Relaxed surfaces of Nb2CuSi2 (Immm)

Miller indices refer to the conventional cell with roughly a = 3.7 Å, b = 5.2 Å, c = 7.7 Å. A slab's termination, or an adsorbate's site, needn't be the most stable one. Unless it was free, the lattice is the bulk crystal's, which may come from another functional.

A (121) slab (6 Cu, 12 Nb and 12 Si atoms), relaxed in r2SCAN:
30
Lattice="4.9574 0 0 -0.4705 7.1835 0 0 0 25.7751" pbc="T T F"
Si 2.874 3.261 7.626
Nb 2.872 5.851 7.692
Si 0.355 6.75 7.699
Cu 4.272 1.309 7.835
Nb 0.424 4.134 8.356
Nb 1.853 1.452 9.404
Si 1.463 5.997 9.776
Si 4.324 2.288 9.872
Cu 2.908 4.101 9.871
Nb 3.967 6.819 10.222
Nb 0.453 4.172 11.469
Si 0.583 1.526 11.771
Si 2.93 5.066 11.948
Cu 1.537 6.899 11.885
Nb 3.069 2.415 12.27
Nb 4.029 6.931 13.505
Si 4.168 4.28 13.827
Cu 0.604 2.447 13.89
Si 2.028 0.637 14.004
Nb 1.688 5.174 14.306
Nb 3.131 2.526 15.553
Cu 4.19 5.245 15.904
Si 2.774 7.058 15.903
Si 0.678 3.349 15.999
Nb 0.758 0.71 16.371
Nb 1.716 5.212 17.419
Cu 3.296 0.853 17.94
Si 1.785 2.596 18.077
Nb 4.226 3.494 18.083
Si 4.224 6.084 18.149
